Relaxed structures from a DFT study of Mo(CO)6 adsorbed on hydroxylated monoclinic HfO2(-111), with 2.3 terminal OH and 2.3 bridging OH per nm²

They can include metastable forms and reference structures, such as a clean host or a free molecule. Learned potentials proposed many of the starting structures, and made any amorphous part.

A slab (C6H12Hf36MoO84), relaxed in r2SCAN+rVV10 with the first 45 atoms held:
139
Lattice="11.8704 0 0 -4.9449 11.0328 0 0 0 32" pbc="T T F"
H 5.751 0.775 5.004
H 0.148 4.439 5
H 6.411 8.122 5.001
O 6.536 0.742 5.556
O 0.933 4.409 5.553
O 7.196 8.091 5.554
H 7.313 2.317 5.789
H 1.708 5.995 5.787
H -3.897 9.674 5.787
O 7.827 3.063 6.194
O 2.221 6.74 6.193
O -3.384 10.418 6.194
O 10.59 0.437 6.717
O 4.985 4.115 6.717
O -0.62 7.793 6.717
O 4.18 0.523 6.891
O -1.425 4.201 6.891
O 4.84 7.878 6.891
O 1.743 1.992 7.309
Hf 9.5 2.307 7.263
O 8.008 5.67 7.308
Hf 3.895 5.984 7.263
O 2.403 9.348 7.307
Hf -1.71 9.662 7.263
Hf 6.26 0.164 7.485
O 8.253 0.694 7.528
Hf 3.756 2.563 7.468
Hf 0.655 3.841 7.484
O 2.648 4.372 7.528
Hf -1.849 6.241 7.467
Hf 6.92 7.519 7.484
O -2.957 8.05 7.527
Hf 4.416 9.918 7.467
Hf 0.508 0.409 7.787
Hf 6.774 4.087 7.787
Hf 1.168 7.764 7.787
O 5.817 2.115 8.188
O 0.213 5.793 8.187
O 6.478 9.47 8.187
O -0.555 2.245 8.378
O 5.71 5.923 8.378
O 0.104 9.6 8.378
O 8.502 3.201 8.729
O 2.897 6.879 8.728
O -2.708 10.556 8.728
O 3.699 2.761 9.434
O -1.907 6.454 9.437
O 4.365 10.118 9.43
O 6.613 0.161 9.794
O 1.004 3.824 9.791
O 7.281 7.505 9.794
O 0.2 0.296 9.936
O 6.471 3.975 9.944
O 0.862 7.657 9.945
Hf 5.485 1.977 10.288
Hf -0.12 5.669 10.306
Hf 6.164 9.325 10.291
Hf -0.274 2.276 10.545
O 4.218 0.414 10.604
O -1.384 4.091 10.603
Hf 5.998 5.963 10.572
O 4.887 7.765 10.597
Hf 0.386 9.641 10.58
O 9.61 1.684 10.668
Hf 8.514 3.513 10.74
O 4.027 5.344 10.682
Hf 2.916 7.158 10.741
O -1.579 9.041 10.704
Hf -2.701 10.85 10.757
Hf 8.37 0.112 10.963
Hf 2.749 3.789 10.979
Hf -2.839 7.471 11.006
O 1.753 1.791 11.349
O 2.449 9.141 11.321
O 8.028 5.479 11.354
O 7.223 1.959 11.536
O 1.637 5.629 11.496
O -3.969 9.309 11.514
O 5.218 10.356 11.836
O 4.544 2.961 11.855
O -1.065 6.664 11.866
O -0.317 2.513 12.58
O 5.976 6.246 12.603
O 0.433 9.968 12.603
O 8.812 3.521 12.884
O 3.234 7.196 12.918
O -2.41 10.905 12.945
O 8.034 0 13.056
O 2.397 3.654 13.053
O -3.187 7.329 13.1
Hf 2.168 9.004 13.432
Hf 1.453 1.691 13.506
Hf 7.723 5.374 13.505
Hf 7.61 1.951 13.69
O -0.009 5.056 13.748
Hf 4.486 3.226 13.807
Hf 1.989 5.591 13.78
O 6.262 8.747 13.783
Hf -3.611 9.28 13.816
Hf 5.167 10.575 13.793
O 5.642 1.403 13.943
Hf -1.118 6.884 13.864
O 0.925 7.438 13.926
O 0.236 0.1 14.012
Hf -1.266 3.483 14.048
O 6.517 3.77 13.962
Hf 4.997 7.159 14.128
Hf -0.644 10.866 14.119
O 4.064 5.198 14.345
O -1.525 8.918 14.319
O 9.574 1.578 14.447
O 3.241 1.71 14.548
O 3.935 9.067 14.502
O -2.363 5.298 14.553
O 0.397 2.712 15.101
O 6.709 6.375 15.114
O 1.227 9.956 15.067
H 0.921 3.456 15.503
H 7.229 7.105 15.538
O 1.727 4.989 15.709
O -3.845 8.697 15.742
O 7.373 1.728 15.931
H 6.524 1.373 16.228
H 2.527 4.93 16.238
O -0.661 6.876 16.285
H -3.062 8.695 16.3
C 0.677 9.913 16.268
O -0.365 10.655 16.309
O 3.898 7.159 16.398
H 8.072 1.337 16.474
C 2.974 7.711 16.859
C 0.131 7.408 16.95
Mo 1.482 8.59 17.849
O 8.438 0.006 18.042
C 2.782 10.131 18.101
C 0.053 9.415 19.124
C 2.007 7.369 19.403
O -0.71 9.829 19.861
O 2.272 6.675 20.273

A slab (C6H12Hf36MoO84), relaxed in r2SCAN+rVV10 with the first 45 atoms held:
139
Lattice="11.8704 0 0 -4.9449 11.0328 0 0 0 32" pbc="T T F"
H 5.751 0.775 5.004
H 0.148 4.439 5
H 6.411 8.122 5.001
O 6.536 0.742 5.556
O 0.933 4.409 5.553
O 7.196 8.091 5.554
H 7.313 2.317 5.789
H 1.708 5.995 5.787
H -3.897 9.674 5.787
O 7.827 3.063 6.194
O 2.221 6.74 6.193
O -3.384 10.418 6.194
O 10.59 0.437 6.717
O 4.985 4.115 6.717
O -0.62 7.793 6.717
O 4.18 0.523 6.891
O -1.425 4.201 6.891
O 4.84 7.878 6.891
O 1.743 1.992 7.309
Hf 9.5 2.307 7.263
O 8.008 5.67 7.308
Hf 3.895 5.984 7.263
O 2.403 9.348 7.307
Hf -1.71 9.662 7.263
Hf 6.26 0.164 7.485
O 8.253 0.694 7.528
Hf 3.756 2.563 7.468
Hf 0.655 3.841 7.484
O 2.648 4.372 7.528
Hf -1.849 6.241 7.467
Hf 6.92 7.519 7.484
O -2.957 8.05 7.527
Hf 4.416 9.918 7.467
Hf 0.508 0.409 7.787
Hf 6.774 4.087 7.787
Hf 1.168 7.764 7.787
O 5.817 2.115 8.188
O 0.213 5.793 8.187
O 6.478 9.47 8.187
O -0.555 2.245 8.378
O 5.71 5.923 8.378
O 0.104 9.6 8.378
O 8.502 3.201 8.729
O 2.897 6.879 8.728
O -2.708 10.556 8.728
O 3.7 2.771 9.44
O -1.904 6.443 9.432
O 4.357 10.119 9.431
O 6.611 0.153 9.788
O 1.012 3.826 9.794
O 7.273 7.501 9.783
O 0.205 0.304 9.939
O 6.471 3.976 9.94
O 0.864 7.652 9.938
Hf 5.485 1.984 10.305
Hf -0.11 5.653 10.295
Hf 6.152 9.33 10.291
Hf 5.997 5.953 10.544
Hf 0.392 9.633 10.544
O 4.224 0.414 10.617
Hf -0.268 2.282 10.563
O -1.381 4.091 10.608
O 4.884 7.767 10.613
O 9.625 1.681 10.683
O 4.021 5.357 10.682
O -1.583 9.038 10.675
Hf 8.518 3.496 10.751
Hf 2.905 7.17 10.752
Hf -2.701 10.854 10.751
Hf 8.36 0.114 10.978
Hf 2.761 3.792 11.002
Hf -2.847 7.477 10.977
O 2.427 9.146 11.348
O 1.765 1.797 11.362
O 8.039 5.471 11.35
O 7.239 1.954 11.512
O 1.63 5.626 11.515
O -3.975 9.309 11.493
O -1.052 6.681 11.844
O 5.208 10.357 11.835
O 4.55 2.996 11.871
O -0.285 2.558 12.598
O 5.99 6.219 12.572
O 0.382 9.895 12.575
O 8.826 3.532 12.931
O 3.195 7.208 12.919
O -2.408 10.871 12.913
O 2.429 3.659 13.102
O -3.18 7.351 13.066
O 3.074 11.002 13.07
Hf 1.463 1.68 13.511
Hf 7.74 5.366 13.495
Hf 2.13 9.037 13.508
O 6.259 8.74 13.729
O 5.603 1.397 13.781
Hf 7.599 1.924 13.768
O -0.015 5.072 13.782
Hf 1.983 5.606 13.812
Hf -1.112 6.902 13.804
Hf -3.62 9.284 13.794
Hf 5.155 10.559 13.796
Hf 4.492 3.21 13.855
O 0.24 0.09 13.996
O 6.528 3.773 13.981
Hf 5.003 7.148 14.027
O 0.903 7.452 14.006
Hf -0.603 10.823 14.035
Hf -1.263 3.474 14.097
O 9.665 1.533 14.367
O 4.059 5.264 14.398
O -1.548 8.928 14.412
O 3.253 1.641 14.566
O -2.354 5.387 14.557
O 3.923 9.02 14.574
O 0.443 2.697 15.107
O 6.678 6.385 15.107
O 1.076 10.065 15.102
H 0.957 3.442 15.515
H 7.193 7.15 15.485
H 1.598 10.813 15.49
O 7.369 1.324 15.728
O 1.725 5.008 15.745
O 7.954 8.688 15.718
H 8.23 1.161 16.126
H 2.533 4.96 16.262
H -3.138 8.651 16.28
O 5.043 3.287 16.364
O 9.729 3.475 16.528
C 5.892 3.49 17.111
C 8.834 3.606 17.241
O 7.27 6.967 18.199
C 7.273 5.832 18.294
Mo 7.3 3.787 18.56
C 7.328 1.747 18.833
O 7.347 0.617 18.979
C 5.774 3.969 19.939
C 8.668 4.018 20.084
O 4.935 4.075 20.703
O 9.42 4.137 20.933
